Relaxed structures: Fm-3m Al(100) on I4/mcm TlInTe2(100)

15 cells of Al(100) on 2 of TlInTe2(100), with [011] along [010]; the film is strained by +2.8% and +1.1% in the plane and −1.9% along its normal. The learned potential PET-MAD placed the film on the substrate, for up to three pairs of terminations. DFT then relaxed up to 6 Å on each side of the interface, with the rest of the substrate held and the rest of the film rigid, and the same atoms of each slab alone.

The interface (Al90In24Te48Tl24), relaxed in r2SCAN+rVV10:
186
Lattice="0 8.5344 0 -14.4605 0 0 0 0 50.4" pbc="T T F"
Te -7.238 1.565 6.882
Te -0.007 1.565 6.882
Te -10.854 6.982 6.886
Te -3.624 6.982 6.886
In -12.659 0.013 8.352
In -9.043 0.005 8.351
In -5.429 0.013 8.352
In -1.813 0.005 8.351
Tl -12.654 4.28 8.606
Tl -9.036 4.254 8.603
Tl -5.423 4.28 8.606
Tl -1.806 4.254 8.603
Te -7.234 7.028 9.948
Te -0.004 7.028 9.948
Te -10.848 1.517 9.951
Te -3.618 1.517 9.951
Te -7.231 2.722 11.226
Te -0.001 2.722 11.226
Te -10.845 5.811 11.226
Te -3.615 5.811 11.226
Tl -12.653 0 12.756
Tl -9.038 0 12.756
Tl -5.423 0 12.756
Tl -1.808 0 12.756
In -12.653 4.267 12.756
In -9.038 4.267 12.756
In -5.423 4.267 12.756
In -1.808 4.267 12.756
Te -10.845 2.728 14.295
Te -3.615 2.728 14.295
Te -7.23 5.806 14.295
Te 0 5.806 14.295
Te -7.23 1.539 15.484
Te 0 1.539 15.484
Te -10.845 6.995 15.484
Te -3.615 6.995 15.484
In -12.653 0 17.023
In -9.038 0 17.023
In -5.423 0 17.023
In -1.808 0 17.023
Tl -12.653 4.267 17.023
Tl -9.038 4.267 17.023
Tl -5.423 4.267 17.023
Tl -1.808 4.267 17.023
Te -10.845 1.539 18.562
Te -3.615 1.539 18.562
Te -7.23 6.995 18.562
Te 0 6.995 18.562
Te -7.23 2.728 19.751
Te 0 2.728 19.751
Te -10.845 5.806 19.751
Te -3.615 5.806 19.751
Tl -12.653 0 21.29
Tl -9.038 0 21.29
Tl -5.423 0 21.29
Tl -1.808 0 21.29
In -12.653 4.267 21.29
In -9.038 4.267 21.29
In -5.423 4.267 21.29
In -1.808 4.267 21.29
Te -10.845 2.728 22.829
Te -3.615 2.728 22.829
Te -7.23 5.806 22.829
Te 0 5.806 22.829
Te -7.23 1.539 24.018
Te 0 1.539 24.018
Te -10.845 6.995 24.018
Te -3.615 6.995 24.018
In -12.653 0 25.557
In -9.038 0 25.557
In -5.423 0 25.557
In -1.808 0 25.557
Tl -12.653 4.267 25.557
Tl -9.038 4.267 25.557
Tl -5.423 4.267 25.557
Tl -1.808 4.267 25.557
Te -10.846 1.511 27.129
Te -3.623 1.518 27.12
Te -14.454 7.003 27.103
Te -7.225 7.03 27.146
Te -0.063 2.583 28.146
Te -7.24 2.58 28.23
Te -10.83 5.905 28.212
Te -3.545 5.925 28.173
In -12.627 4.155 29.481
In -5.453 4.347 29.511
In -1.814 4.233 29.627
In -9.018 4.267 29.672
Tl -12.741 8.522 29.774
Tl -5.224 8.511 29.793
Tl -8.981 0.001 30.471
Tl -1.679 0.088 31.033
Te -14.367 5.674 31.235
Te -10.911 2.709 31.297
Te -3.691 2.847 31.31
Te -7.175 5.741 31.406
Al -8.714 1.482 33.641
Al -5.92 1.492 33.636
Al -0.12 1.488 33.583
Al -0.112 4.276 33.642
Al -11.652 7.156 33.592
Al -2.978 7.172 33.608
Al -11.767 1.368 33.677
Al -2.937 1.404 33.727
Al -5.895 4.333 33.741
Al -11.603 4.365 33.658
Al -3.004 4.374 33.668
Al -8.857 7.237 33.659
Al -5.784 7.26 33.665
Al -0.1 7.276 33.698
Al -8.787 4.341 33.779
Al -13.127 0.059 35.646
Al -10.227 0.07 35.613
Al -7.329 0.075 35.604
Al -4.424 0.067 35.632
Al -13.118 2.896 35.553
Al -10.246 2.877 35.577
Al -7.329 2.883 35.623
Al -4.413 2.894 35.583
Al -1.532 2.897 35.586
Al -13.118 5.766 35.554
Al -10.241 5.799 35.622
Al -7.324 5.806 35.578
Al -4.414 5.79 35.597
Al -1.535 5.771 35.575
Al -1.537 0.063 35.658
Al -11.663 1.497 37.521
Al -8.769 1.484 37.536
Al -5.886 1.486 37.537
Al -2.991 1.504 37.529
Al -0.097 1.496 37.55
Al -11.665 4.329 37.5
Al -8.774 4.337 37.497
Al -5.886 4.342 37.494
Al -2.987 4.334 37.508
Al -0.091 4.335 37.499
Al -11.666 7.18 37.545
Al -8.78 7.187 37.533
Al -5.878 7.184 37.53
Al -0.094 7.158 37.522
Al -2.987 7.179 37.551
Al -13.111 0.07 39.535
Al -10.219 0.07 39.535
Al -7.327 0.07 39.535
Al -4.434 0.07 39.535
Al -1.542 0.07 39.535
Al -13.111 2.915 39.535
Al -10.219 2.915 39.535
Al -7.327 2.915 39.535
Al -4.434 2.915 39.535
Al -1.542 2.915 39.535
Al -13.111 5.76 39.535
Al -10.219 5.76 39.535
Al -7.327 5.76 39.535
Al -4.434 5.76 39.535
Al -1.542 5.76 39.535
Al -11.665 1.491 41.516
Al -8.773 1.491 41.516
Al -5.881 1.491 41.516
Al -2.989 1.491 41.516
Al -0.097 1.491 41.516
Al -11.665 4.335 41.516
Al -8.773 4.335 41.516
Al -5.881 4.335 41.516
Al -2.989 4.335 41.516
Al -0.097 4.335 41.516
Al -11.665 7.18 41.516
Al -8.773 7.18 41.516
Al -5.881 7.18 41.516
Al -2.989 7.18 41.516
Al -0.097 7.18 41.516
Al -13.112 0.067 43.514
Al -10.22 0.067 43.514
Al -7.328 0.067 43.514
Al -4.436 0.067 43.514
Al -1.544 0.067 43.514
Al -13.112 2.911 43.514
Al -10.22 2.911 43.514
Al -7.328 2.911 43.514
Al -4.436 2.911 43.514
Al -1.544 2.911 43.514
Al -13.112 5.756 43.514
Al -10.22 5.756 43.514
Al -7.328 5.756 43.514
Al -4.436 5.756 43.514
Al -1.544 5.756 43.514

The strained slab of Fm-3m Al(100) alone (Al90), relaxed in r2SCAN+rVV10:
90
Lattice="0 8.5344 0 -14.4605 0 0 0 0 23.04" pbc="T T F"
Al -11.661 1.485 6.622
Al -8.769 1.485 6.622
Al -5.877 1.485 6.622
Al -2.985 1.485 6.622
Al -0.093 1.485 6.622
Al -11.661 4.33 6.622
Al -8.769 4.33 6.622
Al -5.877 4.33 6.622
Al -2.985 4.33 6.622
Al -0.093 4.33 6.622
Al -11.661 7.175 6.622
Al -8.769 7.175 6.622
Al -5.877 7.175 6.622
Al -2.985 7.175 6.622
Al -0.093 7.175 6.622
Al -13.107 0.063 8.579
Al -10.215 0.063 8.579
Al -7.323 0.063 8.579
Al -4.431 0.063 8.579
Al -1.539 0.063 8.579
Al -13.107 2.908 8.579
Al -10.215 2.908 8.579
Al -7.323 2.908 8.579
Al -4.431 2.908 8.579
Al -1.539 2.908 8.579
Al -13.107 5.753 8.579
Al -10.215 5.753 8.579
Al -7.323 5.753 8.579
Al -4.431 5.753 8.579
Al -1.539 5.753 8.579
Al -11.661 1.486 10.502
Al -8.769 1.486 10.502
Al -5.877 1.486 10.502
Al -2.985 1.486 10.502
Al -0.092 1.486 10.502
Al -11.661 4.33 10.502
Al -8.769 4.33 10.502
Al -5.877 4.33 10.502
Al -2.985 4.33 10.502
Al -0.092 4.33 10.502
Al -11.661 7.175 10.502
Al -8.769 7.175 10.502
Al -5.877 7.175 10.502
Al -2.985 7.175 10.502
Al -0.092 7.175 10.502
Al -13.107 0.064 12.514
Al -10.215 0.064 12.514
Al -7.323 0.064 12.514
Al -4.431 0.064 12.514
Al -1.538 0.064 12.514
Al -13.107 2.909 12.514
Al -10.215 2.909 12.514
Al -7.323 2.909 12.514
Al -4.431 2.909 12.514
Al -1.538 2.909 12.514
Al -13.107 5.753 12.514
Al -10.215 5.753 12.514
Al -7.323 5.753 12.514
Al -4.431 5.753 12.514
Al -1.538 5.753 12.514
Al -11.661 1.484 14.495
Al -8.769 1.484 14.495
Al -5.877 1.484 14.495
Al -2.985 1.484 14.495
Al -0.093 1.484 14.495
Al -11.661 4.329 14.495
Al -8.769 4.329 14.495
Al -5.877 4.329 14.495
Al -2.985 4.329 14.495
Al -0.093 4.329 14.495
Al -11.661 7.174 14.495
Al -8.769 7.174 14.495
Al -5.877 7.174 14.495
Al -2.985 7.174 14.495
Al -0.093 7.174 14.495
Al -13.108 0.06 16.494
Al -10.216 0.06 16.494
Al -7.324 0.06 16.494
Al -4.432 0.06 16.494
Al -1.54 0.06 16.494
Al -13.108 2.905 16.494
Al -10.216 2.905 16.494
Al -7.324 2.905 16.494
Al -4.432 2.905 16.494
Al -1.54 2.905 16.494
Al -13.108 5.75 16.494
Al -10.216 5.75 16.494
Al -7.324 5.75 16.494
Al -4.432 5.75 16.494
Al -1.54 5.75 16.494
